Relaxed structures from a DFT study of these cases:
- H2 adsorbed on amorphous Si3N4 with 4.3 NH2 and 4.3 NH per nm², carrying the product of N-H* + RuCp2 → N-Ru(C5H5)* + CpH
- the reaction Ru(C5H5)* + H2 → RuH(C5H5)* + H* (with that H on an atom that held the fragment) on amorphous Si3N4 with 4.3 NH2 and 4.3 NH per nm², carrying the product of N-H* + RuCp2 → N-Ru(C5H5)* + CpH
- the reaction Ru(C5H5)* + H2 → RuH* + CpH on amorphous Si3N4 with 4.3 NH2 and 4.3 NH per nm², carrying the product of N-H* + RuCp2 → N-Ru(C5H5)* + CpH

They can include metastable forms and reference structures, such as a clean host or a free molecule. Learned potentials proposed many of the starting structures, and made any amorphous part.

A slab (C5H32N46RuSi31), relaxed in r2SCAN+rVV10 with the first 39 atoms held:
115
Lattice="10.7284 0 0 0.5929 10.8538 0 0 0 27.5" pbc="T T F"
H 2.188 4.547 6
H 5.754 2.33 6.18
H 10.494 4.26 6.169
H 3.997 7.335 6.398
H 6.981 8.052 6.418
H 3.483 2.948 6.589
H 6.258 10.457 6.727
H 5.228 4.858 6.786
Si 1.007 4.578 6.898
H 1.956 8.568 7.009
H 10.335 1.802 7.178
N 3.734 6.919 7.282
Si 5.192 1.868 7.478
N 3.711 2.662 7.536
N 8.811 6.255 7.483
H 2.967 10.382 7.474
N 5.474 0.144 7.553
H 8.732 0.884 7.606
H 11.187 8.916 7.608
N 0.959 6.191 7.706
Si 7.428 7.49 7.714
N 8.138 0.096 7.828
Si 4.791 5.75 7.882
Si 2.231 7.385 7.867
N 10.335 8.554 8.019
N 1.193 3.546 8.276
Si 10.277 6.88 8.401
N 3.258 10.443 8.433
Si 10.619 2.415 8.501
N 6.178 6.616 8.522
Si 6.696 0.455 8.708
N 6.376 2.136 8.84
Si 2.89 3.427 8.774
Si 9.291 9.658 8.783
Si 8.696 4.95 8.914
N 7.897 8.588 8.904
N 9.094 3.269 8.985
N 3.942 4.813 9.137
N 2.371 7.853 9.543
Si 2.245 0.789 9.619
N 0.516 1.12 9.569
Si 3.489 9.26 9.63
Si 7.497 3.035 9.831
N 9.811 5.955 9.783
N 7.268 4.74 9.873
N 3.065 2.257 9.993
N 4.983 8.627 10.012
Si 6.643 8.915 10.04
Si 6.439 6.204 10.21
N 9.637 10.443 10.356
N 7.098 10.529 10.352
Si 3.919 5.118 10.821
N 3.411 10.554 10.812
Si 10.509 0.25 10.922
Si 1.944 7.082 11.107
N 7.103 7.584 11.063
N 2.29 5.364 11.269
N 5.032 6.294 11.25
Si 10.03 5.733 11.444
N 7.79 2.485 11.451
Si 8.399 10.322 11.548
Si 3.647 2.454 11.614
N 4.623 3.804 11.595
Si 4.689 7.946 11.627
N 0.945 9.68 11.674
N 10.542 4.112 11.824
N 11.081 7.064 11.774
N 3.03 7.996 12.142
N 4.74 1.278 12.223
N 10.472 1.359 12.276
Si 9.434 2.785 12.271
Si 4.381 10.712 12.259
Si 1.473 4.267 12.396
Si 6.445 1.799 12.526
H 5.056 4.05 12.477
N 8.68 5.953 12.466
Si 10.636 8.564 12.509
N 2.223 2.696 12.574
Si 7.882 7.439 12.557
N 8.925 8.862 12.581
N 5.267 9.278 12.588
N 7.371 0.42 12.883
Si 2.16 9.367 12.861
Si 1.269 1.403 13.229
H 8.638 5.312 13.252
N 2.954 10.841 13.325
H 5.759 9.149 13.465
H 7.943 10.787 13.783
N 6.205 2.836 13.866
N 9.009 3.231 13.898
N 0.918 8.775 13.918
N 1.616 4.971 13.959
H 6.851 3.563 14.127
H 1.281 5.914 14.093
N 7.101 7.613 14.051
H 5.317 2.865 14.339
H 8.52 2.523 14.432
H 9.84 3.496 14.417
H 6.436 6.968 14.458
H 1.397 4.377 14.747
H 1.032 8.111 14.668
N 0.795 1.842 14.833
Ru 8.279 8.885 14.956
H 10.63 1.488 15.141
H 1.489 1.624 15.537
H 10.605 10.483 15.655
H 7.565 0.821 15.81
C 9.71 10.083 16.103
C 8.42 10.678 16.14
C 9.594 8.755 16.611
H 10.397 8.039 16.696
C 7.5 9.728 16.719
H 6.447 9.894 16.894
C 8.229 8.54 17.027
H 7.834 7.644 17.48

A slab (C5H34N46RuSi31), relaxed in r2SCAN+rVV10 with the first 39 atoms held:
117
Lattice="10.7284 0 0 0.5929 10.8538 0 0 0 27.5" pbc="T T F"
H 2.188 4.547 6
H 5.754 2.33 6.18
H 10.494 4.26 6.169
H 3.997 7.335 6.398
H 6.981 8.052 6.418
H 3.483 2.948 6.589
H 6.258 10.457 6.727
H 5.228 4.858 6.786
Si 1.007 4.578 6.898
H 1.956 8.568 7.009
H 10.335 1.802 7.178
N 3.734 6.919 7.282
Si 5.192 1.868 7.478
N 3.711 2.662 7.536
N 8.811 6.255 7.483
H 2.967 10.382 7.474
N 5.474 0.144 7.553
H 8.732 0.884 7.606
H 11.187 8.916 7.608
N 0.959 6.191 7.706
Si 7.428 7.49 7.714
N 8.138 0.096 7.828
Si 4.791 5.75 7.882
Si 2.231 7.385 7.867
N 10.335 8.554 8.019
N 1.193 3.546 8.276
Si 10.277 6.88 8.401
N 3.258 10.443 8.433
Si 10.619 2.415 8.501
N 6.178 6.616 8.522
Si 6.696 0.455 8.708
N 6.376 2.136 8.84
Si 2.89 3.427 8.774
Si 9.291 9.658 8.783
Si 8.696 4.95 8.914
N 7.897 8.588 8.904
N 9.094 3.269 8.985
N 3.942 4.813 9.137
N 2.371 7.853 9.543
Si 2.247 0.789 9.621
N 0.518 1.125 9.575
Si 3.491 9.258 9.629
Si 7.493 3.038 9.837
N 9.804 5.959 9.784
N 7.27 4.744 9.874
N 3.061 2.262 9.997
N 4.985 8.622 10.013
Si 6.644 8.912 10.04
Si 6.439 6.205 10.212
N 9.64 10.447 10.348
N 7.099 10.527 10.345
Si 3.926 5.112 10.826
N 3.414 10.55 10.809
Si 10.507 0.256 10.924
Si 1.953 7.077 11.103
N 7.108 7.582 11.073
N 5.033 6.294 11.249
N 2.296 5.36 11.269
Si 10.04 5.733 11.437
N 7.773 2.511 11.466
Si 8.4 10.312 11.534
Si 3.644 2.457 11.616
N 4.626 3.805 11.62
Si 4.691 7.944 11.63
N 0.953 9.686 11.666
N 10.54 4.108 11.817
N 11.091 7.064 11.767
N 3.031 7.993 12.141
N 4.737 1.275 12.195
N 10.461 1.356 12.292
Si 9.415 2.778 12.289
Si 4.385 10.711 12.254
Si 1.468 4.267 12.394
Si 6.437 1.787 12.543
H 5.041 4.059 12.512
N 8.695 5.964 12.481
Si 10.647 8.568 12.493
N 2.218 2.696 12.582
Si 7.9 7.462 12.563
N 8.947 8.875 12.567
N 5.26 9.274 12.594
N 7.314 0.374 12.852
Si 2.166 9.366 12.855
Si 1.27 1.401 13.227
N 2.955 10.84 13.32
H 8.9 5.569 13.39
H 5.809 9.171 13.441
H 7.57 0.051 13.783
N 6.129 2.775 13.921
N 8.954 3.033 13.943
N 1.622 4.992 13.948
N 0.919 8.776 13.911
H 1.368 5.965 14.036
H 8.407 3.872 14.083
N 7.161 7.639 14.077
H 5.239 2.601 14.366
H 9.77 3.055 14.55
H 6.484 7.005 14.484
H 6.873 2.861 14.595
H 1.296 4.456 14.739
H 1.03 8.103 14.654
N 0.78 1.837 14.833
Ru 8.25 9.01 14.963
H 0.093 1.203 15.228
H 8.611 0.905 15.434
H 1.561 1.876 15.478
H 9.85 5.611 15.635
H 9.446 6.237 15.559
C 8.306 0.001 15.947
H 6.083 0.264 16.052
H 10.794 9.71 16.19
C 7.544 10.509 16.266
C 9.73 9.78 16.353
C 8.897 8.771 16.949
C 7.538 9.229 16.922
H 6.676 8.717 17.321
H 9.242 7.837 17.368

A slab (C5H34N46RuSi31), relaxed in r2SCAN+rVV10 with the first 39 atoms held:
117
Lattice="10.7284 0 0 0.5929 10.8538 0 0 0 27.5" pbc="T T F"
H 2.188 4.547 6
H 5.754 2.33 6.18
H 10.494 4.26 6.169
H 3.997 7.335 6.398
H 6.981 8.052 6.418
H 3.483 2.948 6.589
H 6.258 10.457 6.727
H 5.228 4.858 6.786
Si 1.007 4.578 6.898
H 1.956 8.568 7.009
H 10.335 1.802 7.178
N 3.734 6.919 7.282
Si 5.192 1.868 7.478
N 3.711 2.662 7.536
N 8.811 6.255 7.483
H 2.967 10.382 7.474
N 5.474 0.144 7.553
H 8.732 0.884 7.606
H 11.187 8.916 7.608
N 0.959 6.191 7.706
Si 7.428 7.49 7.714
N 8.138 0.096 7.828
Si 4.791 5.75 7.882
Si 2.231 7.385 7.867
N 10.335 8.554 8.019
N 1.193 3.546 8.276
Si 10.277 6.88 8.401
N 3.258 10.443 8.433
Si 10.619 2.415 8.501
N 6.178 6.616 8.522
Si 6.696 0.455 8.708
N 6.376 2.136 8.84
Si 2.89 3.427 8.774
Si 9.291 9.658 8.783
Si 8.696 4.95 8.914
N 7.897 8.588 8.904
N 9.094 3.269 8.985
N 3.942 4.813 9.137
N 2.371 7.853 9.543
Si 2.248 0.79 9.619
N 0.519 1.117 9.562
Si 3.489 9.261 9.63
Si 7.5 3.034 9.831
N 9.803 5.963 9.78
N 7.27 4.741 9.876
N 3.065 2.258 9.995
N 4.983 8.628 10.012
Si 6.644 8.916 10.041
Si 6.439 6.204 10.211
N 9.643 10.446 10.354
N 7.101 10.53 10.351
Si 3.924 5.11 10.825
N 3.413 10.555 10.813
Si 10.519 0.248 10.92
Si 1.945 7.075 11.11
N 7.098 7.586 11.07
N 5.031 6.293 11.249
N 2.297 5.354 11.289
N 7.799 2.483 11.447
Si 10.015 5.739 11.437
Si 8.406 10.327 11.543
Si 3.648 2.455 11.617
N 4.629 3.8 11.596
Si 4.692 7.945 11.625
N 0.947 9.674 11.672
N 10.518 4.114 11.793
N 11.078 7.057 11.773
N 3.032 7.988 12.146
N 4.74 1.279 12.233
N 10.496 1.36 12.267
Si 9.444 2.766 12.27
Si 4.383 10.711 12.263
Si 1.431 4.243 12.372
Si 6.454 1.803 12.523
H 5.104 4.014 12.469
N 8.678 5.962 12.474
Si 10.635 8.562 12.507
N 2.22 2.706 12.577
Si 7.879 7.45 12.567
N 8.927 8.867 12.574
N 5.268 9.276 12.588
N 7.382 0.427 12.878
Si 2.157 9.356 12.863
H 8.6 5.316 13.249
Si 1.284 1.389 13.258
N 2.956 10.824 13.329
H 5.763 9.147 13.465
N 6.222 2.911 13.808
H 7.943 10.787 13.776
N 9.085 3.183 13.922
N 0.916 8.76 13.916
N 1.302 4.835 14.005
H 0.924 5.771 14.091
N 7.118 7.627 14.07
H 7.036 3.377 14.19
H 9.843 3.734 14.314
H 8.93 2.385 14.529
H 5.487 2.737 14.476
H 2.16 4.784 14.542
H 6.46 6.981 14.485
H 1.034 8.077 14.648
N 0.864 1.627 14.908
Ru 8.276 8.946 14.951
H 0.663 2.571 15.208
H 9.771 0.083 15.532
H 1.53 1.203 15.538
H 9.406 6.272 15.667
H 7.187 0.837 15.762
H 9.798 5.697 15.942
C 9.571 10.375 16.006
C 8.203 10.754 16.101
C 9.687 9.061 16.541
H 10.595 8.482 16.597
C 7.468 9.689 16.744
C 8.393 8.642 17.026
H 6.414 9.696 16.977
H 8.169 7.703 17.51

A slab (C5H32N46RuSi31), relaxed in r2SCAN+rVV10 with the first 39 atoms held:
115
Lattice="10.7284 0 0 0.5929 10.8538 0 0 0 27.5" pbc="T T F"
H 2.188 4.547 6
H 5.754 2.33 6.18
H 10.494 4.26 6.169
H 3.997 7.335 6.398
H 6.981 8.052 6.418
H 3.483 2.948 6.589
H 6.258 10.457 6.727
H 5.228 4.858 6.786
Si 1.007 4.578 6.898
H 1.956 8.568 7.009
H 10.335 1.802 7.178
N 3.734 6.919 7.282
Si 5.192 1.868 7.478
N 3.711 2.662 7.536
N 8.811 6.255 7.483
H 2.967 10.382 7.474
N 5.474 0.144 7.553
H 8.732 0.884 7.606
H 11.187 8.916 7.608
N 0.959 6.191 7.706
Si 7.428 7.49 7.714
N 8.138 0.096 7.828
Si 4.791 5.75 7.882
Si 2.231 7.385 7.867
N 10.335 8.554 8.019
N 1.193 3.546 8.276
Si 10.277 6.88 8.401
N 3.258 10.443 8.433
Si 10.619 2.415 8.501
N 6.178 6.616 8.522
Si 6.696 0.455 8.708
N 6.376 2.136 8.84
Si 2.89 3.427 8.774
Si 9.291 9.658 8.783
Si 8.696 4.95 8.914
N 7.897 8.588 8.904
N 9.094 3.269 8.985
N 3.942 4.813 9.137
N 2.371 7.853 9.543
N 0.55 1.139 9.547
Si 2.268 0.802 9.608
Si 3.478 9.265 9.637
Si 7.497 3.025 9.839
N 9.795 5.967 9.802
N 7.282 4.746 9.917
N 3.093 2.26 9.989
N 4.98 8.651 10.041
Si 6.644 8.913 10.036
Si 6.405 6.199 10.207
N 7.101 10.528 10.34
N 9.651 10.548 10.296
Si 3.897 5.095 10.822
N 3.418 10.568 10.808
Si 10.541 0.265 10.884
Si 1.95 7.063 11.115
N 7.033 7.575 11.079
N 4.996 6.281 11.232
N 2.267 5.337 11.255
N 7.785 2.461 11.456
Si 10.04 5.745 11.472
Si 8.433 10.364 11.491
Si 3.649 2.441 11.621
N 4.618 3.798 11.611
Si 4.694 7.931 11.633
N 0.97 9.667 11.586
N 10.502 4.111 11.839
N 11.097 7.049 11.801
N 4.748 1.26 12.226
N 10.506 1.338 12.249
N 3.029 7.985 12.152
Si 9.457 2.731 12.291
N 8.954 8.876 12.306
Si 4.383 10.7 12.251
Si 1.454 4.239 12.397
Si 10.626 8.594 12.424
H 5.017 4.065 12.503
Si 7.877 7.568 12.543
Si 6.457 1.779 12.551
N 2.211 2.673 12.557
H 8.057 5.277 12.581
N 8.735 6.04 12.621
N 5.278 9.254 12.642
Si 2.136 9.363 12.835
N 7.402 0.399 12.892
Si 1.285 1.37 13.259
N 2.968 10.804 13.325
H 5.226 9.085 13.642
H 7.869 10.667 13.706
N 6.184 2.807 13.896
N 9.115 2.994 13.946
N 0.844 8.843 13.869
N 1.604 4.911 13.968
N 7.182 7.391 14.08
H 6.782 3.561 14.191
H 1.023 5.708 14.191
H 5.27 2.835 14.32
H 9.06 3.951 14.29
H 8.463 2.386 14.419
H 6.629 8.066 14.585
H 0.92 8.162 14.609
H 1.565 4.224 14.711
N 0.878 1.684 14.889
H 10.657 2.005 15.036
Ru 8.551 6.304 14.969
H 1.147 0.968 15.546
H 10.449 4.195 15.965
H 0.506 6.758 16.117
C 9.838 5.029 16.27
C 10.24 6.389 16.318
C 8.462 4.97 16.634
H 7.859 4.074 16.673
C 9.126 7.176 16.785
H 9.133 8.245 16.94
C 8.023 6.295 16.999
H 7.041 6.565 17.357

A slab (C5H32N46RuSi31), relaxed in r2SCAN+rVV10 with the first 39 atoms held:
115
Lattice="10.7284 0 0 0.5929 10.8538 0 0 0 27.5" pbc="T T F"
H 2.188 4.547 6
H 5.754 2.33 6.18
H 10.494 4.26 6.169
H 3.997 7.335 6.398
H 6.981 8.052 6.418
H 3.483 2.948 6.589
H 6.258 10.457 6.727
H 5.228 4.858 6.786
Si 1.007 4.578 6.898
H 1.956 8.568 7.009
H 10.335 1.802 7.178
N 3.734 6.919 7.282
Si 5.192 1.868 7.478
N 3.711 2.662 7.536
N 8.811 6.255 7.483
H 2.967 10.382 7.474
N 5.474 0.144 7.553
H 8.732 0.884 7.606
H 11.187 8.916 7.608
N 0.959 6.191 7.706
Si 7.428 7.49 7.714
N 8.138 0.096 7.828
Si 4.791 5.75 7.882
Si 2.231 7.385 7.867
N 10.335 8.554 8.019
N 1.193 3.546 8.276
Si 10.277 6.88 8.401
N 3.258 10.443 8.433
Si 10.619 2.415 8.501
N 6.178 6.616 8.522
Si 6.696 0.455 8.708
N 6.376 2.136 8.84
Si 2.89 3.427 8.774
Si 9.291 9.658 8.783
Si 8.696 4.95 8.914
N 7.897 8.588 8.904
N 9.094 3.269 8.985
N 3.942 4.813 9.137
N 2.371 7.853 9.543
Si 2.248 0.79 9.619
N 0.519 1.117 9.562
Si 3.49 9.26 9.63
Si 7.5 3.034 9.831
N 9.803 5.963 9.78
N 7.27 4.74 9.875
N 3.064 2.259 9.997
N 4.984 8.628 10.011
Si 6.645 8.916 10.041
Si 6.439 6.204 10.211
N 9.642 10.447 10.354
N 7.101 10.53 10.352
Si 3.925 5.11 10.825
N 3.414 10.555 10.813
Si 10.519 0.248 10.92
Si 1.945 7.075 11.11
N 7.099 7.585 11.068
N 5.031 6.293 11.249
N 2.297 5.355 11.29
N 7.8 2.482 11.448
Si 10.016 5.739 11.435
Si 8.405 10.326 11.544
Si 3.648 2.456 11.619
N 4.63 3.8 11.596
Si 4.693 7.945 11.624
N 0.947 9.674 11.671
N 10.519 4.113 11.79
N 11.079 7.057 11.773
N 3.033 7.988 12.145
N 4.741 1.28 12.234
N 10.497 1.36 12.268
Si 9.445 2.767 12.269
Si 4.384 10.711 12.262
Si 1.43 4.244 12.373
Si 6.455 1.801 12.525
H 5.106 4.014 12.469
N 8.678 5.959 12.47
Si 10.636 8.562 12.507
N 2.22 2.708 12.581
Si 7.88 7.447 12.564
N 8.928 8.864 12.573
N 5.269 9.276 12.587
N 7.383 0.424 12.881
Si 2.159 9.357 12.86
H 8.597 5.313 13.245
Si 1.284 1.389 13.259
N 2.957 10.825 13.328
H 5.763 9.148 13.464
N 6.222 2.91 13.81
H 7.945 10.782 13.778
N 9.088 3.187 13.923
N 0.92 8.761 13.914
N 1.291 4.844 14.003
H 0.924 5.787 14.072
N 7.118 7.623 14.066
H 7.035 3.377 14.192
H 9.853 3.733 14.313
H 8.931 2.39 14.529
H 5.488 2.734 14.477
H 2.144 4.793 14.547
H 6.454 6.982 14.479
H 1.039 8.079 14.647
N 0.864 1.623 14.909
Ru 8.286 8.929 14.948
H 0.651 2.563 15.213
H 9.808 0.036 15.545
H 1.535 1.205 15.539
H 7.234 0.815 15.793
C 9.604 10.33 16.015
C 8.241 10.724 16.118
C 9.707 9.009 16.533
H 10.609 8.42 16.582
C 7.496 9.66 16.754
C 8.41 8.598 17.018
H 6.443 9.676 16.993
H 8.177 7.654 17.489

A slab (C5H34N46RuSi31), relaxed in r2SCAN+rVV10 with the first 39 atoms held:
117
Lattice="10.7284 0 0 0.5929 10.8538 0 0 0 27.5" pbc="T T F"
H 2.188 4.547 6
H 5.754 2.33 6.18
H 10.494 4.26 6.169
H 3.997 7.335 6.398
H 6.981 8.052 6.418
H 3.483 2.948 6.589
H 6.258 10.457 6.727
H 5.228 4.858 6.786
Si 1.007 4.578 6.898
H 1.956 8.568 7.009
H 10.335 1.802 7.178
N 3.734 6.919 7.282
Si 5.192 1.868 7.478
N 3.711 2.662 7.536
N 8.811 6.255 7.483
H 2.967 10.382 7.474
N 5.474 0.144 7.553
H 8.732 0.884 7.606
H 11.187 8.916 7.608
N 0.959 6.191 7.706
Si 7.428 7.49 7.714
N 8.138 0.096 7.828
Si 4.791 5.75 7.882
Si 2.231 7.385 7.867
N 10.335 8.554 8.019
N 1.193 3.546 8.276
Si 10.277 6.88 8.401
N 3.258 10.443 8.433
Si 10.619 2.415 8.501
N 6.178 6.616 8.522
Si 6.696 0.455 8.708
N 6.376 2.136 8.84
Si 2.89 3.427 8.774
Si 9.291 9.658 8.783
Si 8.696 4.95 8.914
N 7.897 8.588 8.904
N 9.094 3.269 8.985
N 3.942 4.813 9.137
N 2.371 7.853 9.543
Si 2.247 0.79 9.619
N 0.519 1.117 9.562
Si 3.489 9.26 9.63
Si 7.5 3.034 9.831
N 9.803 5.964 9.78
N 7.27 4.74 9.876
N 3.063 2.259 9.997
N 4.984 8.628 10.011
Si 6.644 8.916 10.041
Si 6.439 6.204 10.211
N 9.642 10.447 10.354
N 7.101 10.531 10.352
Si 3.924 5.11 10.825
N 3.413 10.555 10.813
Si 10.519 0.248 10.92
Si 1.946 7.075 11.11
N 7.097 7.586 11.069
N 5.031 6.293 11.248
N 2.297 5.355 11.289
N 7.799 2.482 11.449
Si 10.016 5.739 11.436
Si 8.405 10.326 11.545
Si 3.647 2.456 11.619
N 4.628 3.8 11.598
Si 4.695 7.945 11.625
N 0.948 9.674 11.67
N 10.519 4.114 11.79
N 11.079 7.057 11.774
N 3.034 7.988 12.144
N 4.74 1.28 12.234
N 10.495 1.361 12.267
Si 9.445 2.768 12.269
Si 4.384 10.711 12.259
Si 1.431 4.245 12.373
Si 6.455 1.802 12.526
H 5.104 4.013 12.471
N 8.678 5.961 12.471
Si 10.636 8.563 12.506
N 2.219 2.707 12.58
Si 7.88 7.449 12.565
N 8.928 8.865 12.572
N 5.267 9.277 12.589
N 7.38 0.424 12.882
Si 2.159 9.357 12.86
H 8.599 5.316 13.247
Si 1.282 1.389 13.258
N 2.958 10.826 13.328
H 5.772 9.151 13.461
N 6.223 2.914 13.808
H 7.942 10.783 13.779
N 9.09 3.189 13.922
N 0.919 8.763 13.914
N 1.298 4.845 14.004
H 0.952 5.795 14.076
N 7.116 7.625 14.066
H 7.039 3.38 14.185
H 9.853 3.736 14.312
H 8.93 2.394 14.53
H 5.501 2.724 14.486
H 2.148 4.771 14.549
H 6.45 6.985 14.477
H 1.035 8.087 14.651
N 0.862 1.622 14.909
Ru 8.285 8.927 14.953
H 0.649 2.561 15.215
H 4.057 0.649 15.361
H 9.77 0.074 15.547
H 1.527 1.2 15.542
H 7.18 0.8 15.8
H 4.488 0.823 15.945
C 9.578 10.352 16.018
C 8.206 10.717 16.123
C 9.709 9.034 16.537
H 10.624 8.465 16.583
C 7.485 9.637 16.761
C 8.422 8.595 17.021
H 6.432 9.629 17
H 8.21 7.645 17.49

A slab (C5H34N46RuSi31), relaxed in r2SCAN+rVV10 with the first 39 atoms held:
117
Lattice="10.7284 0 0 0.5929 10.8538 0 0 0 27.5" pbc="T T F"
H 2.188 4.547 6
H 5.754 2.33 6.18
H 10.494 4.26 6.169
H 3.997 7.335 6.398
H 6.981 8.052 6.418
H 3.483 2.948 6.589
H 6.258 10.457 6.727
H 5.228 4.858 6.786
Si 1.007 4.578 6.898
H 1.956 8.568 7.009
H 10.335 1.802 7.178
N 3.734 6.919 7.282
Si 5.192 1.868 7.478
N 3.711 2.662 7.536
N 8.811 6.255 7.483
H 2.967 10.382 7.474
N 5.474 0.144 7.553
H 8.732 0.884 7.606
H 11.187 8.916 7.608
N 0.959 6.191 7.706
Si 7.428 7.49 7.714
N 8.138 0.096 7.828
Si 4.791 5.75 7.882
Si 2.231 7.385 7.867
N 10.335 8.554 8.019
N 1.193 3.546 8.276
Si 10.277 6.88 8.401
N 3.258 10.443 8.433
Si 10.619 2.415 8.501
N 6.178 6.616 8.522
Si 6.696 0.455 8.708
N 6.376 2.136 8.84
Si 2.89 3.427 8.774
Si 9.291 9.658 8.783
Si 8.696 4.95 8.914
N 7.897 8.588 8.904
N 9.094 3.269 8.985
N 3.942 4.813 9.137
N 2.371 7.853 9.543
Si 2.245 0.789 9.62
N 0.516 1.121 9.571
Si 3.489 9.26 9.63
Si 7.499 3.035 9.831
N 9.813 5.952 9.783
N 7.268 4.74 9.872
N 3.062 2.258 9.995
N 4.983 8.627 10.016
Si 6.644 8.912 10.041
Si 6.439 6.203 10.211
N 7.096 10.528 10.349
N 9.636 10.447 10.357
Si 3.919 5.12 10.82
N 3.411 10.553 10.811
Si 10.51 0.25 10.925
Si 1.941 7.084 11.106
N 7.104 7.581 11.065
N 2.29 5.367 11.268
N 5.031 6.295 11.252
Si 10.03 5.729 11.445
N 7.793 2.488 11.451
Si 8.396 10.325 11.545
Si 3.649 2.456 11.612
N 4.626 3.805 11.59
Si 4.687 7.946 11.629
N 0.942 9.676 11.67
N 10.543 4.108 11.833
N 11.078 7.065 11.774
N 3.026 7.995 12.143
N 4.738 1.278 12.222
N 10.481 1.354 12.287
Si 9.434 2.78 12.284
Si 4.38 10.711 12.258
Si 1.474 4.272 12.397
Si 6.443 1.804 12.522
H 5.063 4.051 12.47
N 8.681 5.948 12.466
Si 10.628 8.566 12.508
N 2.23 2.706 12.579
Si 7.883 7.434 12.56
N 8.917 8.864 12.581
N 5.269 9.278 12.589
N 7.373 0.43 12.878
Si 2.154 9.366 12.861
Si 1.28 1.411 13.229
H 8.651 5.314 13.26
N 2.952 10.837 13.321
H 5.737 9.147 13.48
H 7.892 10.767 13.758
N 6.193 2.843 13.859
N 9.003 3.208 13.912
N 0.908 8.782 13.92
N 1.624 5.003 13.952
H 1.288 5.953 14.038
H 6.839 3.566 14.132
N 7.11 7.587 14.06
H 5.298 2.884 14.316
H 8.466 2.505 14.409
H 9.851 3.362 14.451
H 6.419 6.96 14.451
H 1.326 4.446 14.741
H 1.023 8.109 14.662
N 0.852 1.899 14.837
H 3.714 6.943 14.915
Ru 8.213 8.928 14.954
H 0.195 1.288 15.306
H 9.115 0.521 15.391
H 1.674 1.955 15.429
H 4.044 7.395 15.408
H 6.475 0.562 15.83
C 9.159 10.63 15.946
C 7.742 10.626 16.133
H 10.71 9.111 16.432
C 9.677 9.413 16.459
C 7.379 9.411 16.822
C 8.579 8.658 17.009
H 6.387 9.132 17.143
H 8.655 7.689 17.479

A slab (C5H32N46RuSi31), relaxed in r2SCAN+rVV10 with the first 39 atoms held:
115
Lattice="10.7284 0 0 0.5929 10.8538 0 0 0 27.5" pbc="T T F"
H 2.188 4.547 6
H 5.754 2.33 6.18
H 10.494 4.26 6.169
H 3.997 7.335 6.398
H 6.981 8.052 6.418
H 3.483 2.948 6.589
H 6.258 10.457 6.727
H 5.228 4.858 6.786
Si 1.007 4.578 6.898
H 1.956 8.568 7.009
H 10.335 1.802 7.178
N 3.734 6.919 7.282
Si 5.192 1.868 7.478
N 3.711 2.662 7.536
N 8.811 6.255 7.483
H 2.967 10.382 7.474
N 5.474 0.144 7.553
H 8.732 0.884 7.606
H 11.187 8.916 7.608
N 0.959 6.191 7.706
Si 7.428 7.49 7.714
N 8.138 0.096 7.828
Si 4.791 5.75 7.882
Si 2.231 7.385 7.867
N 10.335 8.554 8.019
N 1.193 3.546 8.276
Si 10.277 6.88 8.401
N 3.258 10.443 8.433
Si 10.619 2.415 8.501
N 6.178 6.616 8.522
Si 6.696 0.455 8.708
N 6.376 2.136 8.84
Si 2.89 3.427 8.774
Si 9.291 9.658 8.783
Si 8.696 4.95 8.914
N 7.897 8.588 8.904
N 9.094 3.269 8.985
N 3.942 4.813 9.137
N 2.371 7.853 9.543
Si 2.262 0.796 9.615
N 0.542 1.142 9.563
Si 3.484 9.26 9.631
Si 7.496 3.028 9.84
N 9.8 5.962 9.79
N 7.273 4.739 9.891
N 3.079 2.262 9.998
N 4.978 8.629 10.007
Si 6.638 8.915 10.038
Si 6.426 6.2 10.218
N 7.097 10.531 10.336
N 9.643 10.538 10.308
Si 3.916 5.098 10.821
N 3.423 10.56 10.807
Si 10.523 0.274 10.896
Si 1.964 7.067 11.102
N 7.033 7.591 11.098
N 5.012 6.28 11.249
N 2.291 5.344 11.268
N 7.784 2.459 11.464
Si 10.028 5.746 11.455
Si 8.421 10.347 11.497
Si 3.649 2.448 11.623
N 4.632 3.792 11.6
Si 4.709 7.941 11.62
N 0.962 9.684 11.602
N 10.522 4.117 11.841
N 11.109 7.053 11.761
N 3.036 7.994 12.142
N 4.734 1.268 12.239
N 10.475 1.356 12.274
Si 9.427 2.777 12.284
N 8.957 8.869 12.34
Si 4.372 10.706 12.261
Si 1.463 4.264 12.398
Si 10.63 8.578 12.407
Si 6.442 1.768 12.545
H 5.068 4.051 12.476
N 8.711 6.028 12.513
N 2.22 2.695 12.582
Si 7.913 7.523 12.554
N 5.267 9.28 12.593
Si 2.14 9.367 12.83
N 7.374 0.381 12.895
Si 1.265 1.398 13.228
H 8.617 5.361 13.272
N 2.939 10.83 13.316
H 5.71 9.153 13.495
H 7.741 10.606 13.658
N 6.194 2.793 13.895
N 8.992 3.2 13.914
N 0.851 8.816 13.867
N 1.613 4.975 13.961
H 1.261 5.915 14.076
N 7.1 7.632 14.079
H 6.852 3.505 14.173
H 5.28 2.873 14.309
H 6.387 6.913 14.251
H 8.522 2.459 14.425
H 9.83 3.431 14.438
H 0.963 8.125 14.595
H 1.354 4.388 14.743
N 0.785 1.827 14.837
H 9.627 10.187 14.934
H 10.71 1.311 15.177
H 1.535 1.699 15.506
H 6.708 0.537 15.729
Ru 7.503 8.525 15.749
C 9.027 9.939 15.799
C 7.798 10.566 16.222
H 10.17 8.232 16.71
C 9.322 8.898 16.747
C 7.363 9.919 17.417
C 8.298 8.898 17.74
H 6.446 10.126 17.946
H 8.212 8.2 18.558
